Relaxed structures from a DFT study of the aqueous cleavage of the Si-N bond of Si(NH2)2(OH)-NHSiH3 (a cluster model of silicon nitride) by water (helped by HF); 3 further explicit waters

They can include metastable forms and fragments. Learned potentials proposed many of the starting structures.

The reactants' complex (1 F, 18 H, 3 N, 5 O and 2 Si atoms, singlet), relaxed in B3LYP-D4 in a continuum of water:
29
pbc="F F F"
N -0.043 0.425 1.469
Si -0.739 0.653 -0.076
N 0.228 -0.509 -1.093
O -2.291 0.251 -0.339
N -0.56 2.253 -0.601
Si -1.591 3.189 -1.645
O 2.611 1.513 1.413
F -0.36 -2.942 -0.244
O -2.83 -2.317 0.071
O 1.848 -2.797 1.133
O 2.984 -0.681 -0.289
H 0.172 -0.532 1.758
H -0.48 0.919 2.249
H 0.05 -0.388 -2.096
H -0.015 -1.517 -0.844
H -2.578 -0.7 -0.206
H 0.276 2.738 -0.271
H -2.826 3.645 -0.958
H -1.997 2.387 -2.825
H -0.82 4.376 -2.083
H 1.682 1.188 1.522
H 3.009 1.441 2.294
H 0.976 -2.889 0.658
H -3.355 -2.729 -0.631
H -1.896 -2.662 -0.052
H 1.617 -2.536 2.037
H 1.261 -0.435 -0.943
H 2.995 0.089 0.322
H 2.674 -1.434 0.267

The products' complex (1 F, 18 H, 3 N, 5 O and 2 Si atoms, singlet), relaxed in B3LYP-D4 in a continuum of water:
29
pbc="F F F"
N -1.566 1.229 0.957
Si -1.175 -0.487 0.167
N -0.82 -2.214 -0.681
O -2.446 -1.102 1.059
N 1.317 -1.675 -2.686
Si 2.391 -0.4 -2.179
O 0.352 -0.554 0.768
F 1.476 1.338 2.079
O 0.723 3.088 0.32
O -1.505 0.218 -1.312
O -0.501 1.399 3.764
H -1.449 1.228 1.983
H -2.528 1.52 0.761
H -0.51 -2.915 -0.001
H -1.62 -2.619 -1.179
H -2.653 -2.044 0.982
H -1.405 -0.311 -2.115
H 3.444 -0.061 -3.179
H 1.585 0.817 -1.938
H 3.07 -0.84 -0.938
H 1.752 -2.588 -2.835
H 0.771 0.204 1.272
H -0.5 0.56 4.247
H 1.089 2.484 1.024
H 0.646 3.955 0.743
H -0.046 -2.107 -1.375
H 0.737 -1.467 -3.502
H -0.945 1.972 0.599
H 0.318 1.371 3.194

An intermediate (1 F, 18 H, 3 N, 5 O and 2 Si atoms, singlet), relaxed in B3LYP-D4 in a continuum of water:
29
pbc="F F F"
N -1.141 2.191 -0.602
Si 0.218 0.75 -0.278
N 1.482 -0.732 0.05
O -0.875 -0.38 -0.837
N 1.317 1.551 -1.335
Si 2.895 1.178 -1.952
O -0.046 -2.316 2.075
F -1.527 -0.268 2.616
O -0.856 -3.167 -0.469
O 0.213 1.125 1.332
O -3.13 0.069 0.616
H -2.003 1.988 -0.085
H -0.818 3.109 -0.279
H 1.685 -1.33 -0.758
H 2.38 -0.437 0.446
H -1.796 -0.264 -0.497
H -0.445 0.621 1.897
H 3.288 2.279 -2.86
H 2.91 -0.107 -2.699
H 3.903 1.053 -0.866
H -0.646 -1.568 2.362
H 0.284 -2.726 2.887
H -2.612 -0.11 1.453
H -0.592 -3.084 0.472
H -0.86 -2.229 -0.756
H 1.054 -1.349 0.761
H 0.979 2.436 -1.714
H -1.411 2.295 -1.585
H -3.851 -0.577 0.604

An intermediate (1 F, 18 H, 3 N, 5 O and 2 Si atoms, singlet), relaxed in B3LYP-D4 in a continuum of water:
29
pbc="F F F"
N -1.391 0.852 -1.521
Si -0.077 1.089 -0.44
N -0.375 3.043 -0.516
O -0.35 1.203 1.191
N 1.565 1.274 -0.981
Si 2.54 0.181 -1.894
O -2.292 -2.126 2.368
F -0.222 -0.725 2.954
O 0.187 -0.782 -0.423
O -1.895 -2.328 -0.282
O 1.595 -1.771 1.522
H -0.263 3.436 -1.456
H -1.873 1.613 -1.989
H -1.316 3.293 -0.198
H 0.274 3.55 0.095
H -0.298 0.418 1.798
H 1.962 2.21 -0.916
H 3.683 0.96 -2.439
H 3.102 -0.938 -1.093
H 1.803 -0.427 -3.033
H -1.506 -1.561 2.638
H -3.076 -1.604 2.595
H -1.592 -0.042 -1.959
H 0.816 -1.152 0.282
H -0.629 -1.387 -0.406
H -2.101 -2.303 0.694
H -1.668 -3.25 -0.475
H 0.953 -1.393 2.199
H 2.443 -1.331 1.685

An intermediate (1 F, 18 H, 3 N, 5 O and 2 Si atoms, singlet), relaxed in B3LYP-D4 in a continuum of water:
29
pbc="F F F"
N -1.963 -0.224 -0.492
Si -0.552 0.328 0.378
N -1.226 2.219 0.135
O -0.636 0.692 2.029
N 0.893 0.776 -0.471
Si 2.371 -0.115 -0.518
O 1.131 2.739 2.712
F 0.196 -2.087 2.928
O 0.036 -1.312 0.693
O -1.062 -1.112 -2.994
O -0.175 -3.132 -1.337
H -1.352 2.483 -0.847
H -2.756 0.4 -0.63
H -2.128 2.362 0.598
H -0.582 2.903 0.545
H -0.441 -0.045 2.63
H 0.953 1.701 -0.893
H 3.365 0.748 -1.212
H 2.914 -0.434 0.829
H 2.285 -1.391 -1.274
H 1.86 2.611 2.086
H 0.509 2.004 2.508
H -2.312 -1.149 -0.242
H 0.14 -1.809 1.921
H -0.039 -1.997 -0.018
H -1.391 -0.682 -2.155
H -0.327 -0.553 -3.288
H -0.426 -2.49 -2.046
H 0.715 -3.433 -1.574

An intermediate (1 F, 18 H, 3 N, 5 O and 2 Si atoms, singlet), relaxed in B3LYP-D4 in a continuum of water:
29
pbc="F F F"
N 1.22 2.705 1.254
Si 0.175 1.07 0.889
N -0.629 1.268 2.383
O -0.505 1.754 -0.461
N -0.861 -0.644 0.583
Si -2.406 -0.478 -0.314
O 0.664 1.206 -2.829
F 1.327 -2.041 -0.439
O 0.879 -3.944 1.314
O 1.62 0.292 0.666
O 0.731 -1.512 -2.901
H 1.823 2.626 2.079
H 0.63 3.532 1.392
H -1.343 0.644 2.745
H -0.482 2.063 2.998
H -0.083 1.567 -1.34
H -1.012 -1.122 1.48
H -3.178 0.643 0.256
H -2.101 -0.29 -1.744
H -3.161 -1.741 -0.13
H 1.835 2.915 0.463
H 0.666 0.215 -2.905
H -0.222 -1.286 0.072
H 0.145 1.518 -3.585
H 0.803 -3.483 2.162
H 1.062 -3.226 0.654
H 1.601 -0.62 0.272
H 0.956 -1.762 -1.961
H -0.156 -1.872 -3.053
